Relaxed crystal structures

MgCd7Te8 (F-43m), relaxed in HSEsol:
{"group": "F-43m", "cell": {"a": 12.959}, "sites": [["Mg", "4a", 0, 0, 0], ["Cd", "4b", 0.5, 0.5, 0.5], ["Cd", "24g", 0.0005, 0.25, 0.25], ["Te", "16e", 0.1241, 0.1241, 0.1241], ["Te", "16e", 0.625, 0.625, 0.625]]}

MgZn4Te5 (P3m1), relaxed in HSEsol:
{"group": "P3m1", "cell": {"a": 4.326, "c": 35.735}, "sites": [["Mg", "1a", 0, 0, 0], ["Mg", "1a", 0, 0, 0.2059], ["Zn", "1a", 0, 0, 0.4064], ["Zn", "1a", 0, 0, 0.6024], ["Zn", "1a", 0, 0, 0.7985], ["Zn", "1b", "1/3", "2/3", 0.1024], ["Zn", "1b", "1/3", "2/3", 0.3084], ["Zn", "1b", "1/3", "2/3", 0.5044], ["Zn", "1b", "1/3", "2/3", 0.7005], ["Zn", "1b", "1/3", "2/3", 0.8964], ["Te", "1a", 0, 0, 0.078], ["Te", "1a", 0, 0, 0.2839], ["Te", "1a", 0, 0, 0.4801], ["Te", "1a", 0, 0, 0.6762], ["Te", "1a", 0, 0, 0.8722], ["Te", "1b", "1/3", "2/3", 0.1759], ["Te", "1b", "1/3", "2/3", 0.3821], ["Te", "1b", "1/3", "2/3", 0.5781], ["Te", "1b", "1/3", "2/3", 0.7742], ["Te", "1b", "1/3", "2/3", 0.97]]}

MgZn3Te4 (I-42m), relaxed in HSEsol:
{"group": "I-42m", "cell": {"a": 6.164, "c": 12.297}, "sites": [["Mg", "2a", 0, 0, 0], ["Zn", "2b", 0, 0, 0.5], ["Zn", "4d", 0, 0.5, 0.25], ["Te", "8i", 0.2408, 0.2408, 0.3712]]}

Mg2HgTe3 (Cc), relaxed in HSEsol:
{"group": "Cc", "cell": {"a": 7.864, "b": 13.651, "c": 7.881, "beta": 109.01}, "sites": [["Mg", "4a", 0, 0.0826, 0], ["Mg", "4a", 0.0032, 0.25, 0.5016], ["Hg", "4a", 0.001, 0.4161, 1.0018], ["Te", "4a", 0.3744, 0.0846, 0.1249], ["Te", "4a", 0.3762, 0.2523, 0.6291], ["Te", "4a", 0.3795, 0.4162, 0.1274]]}
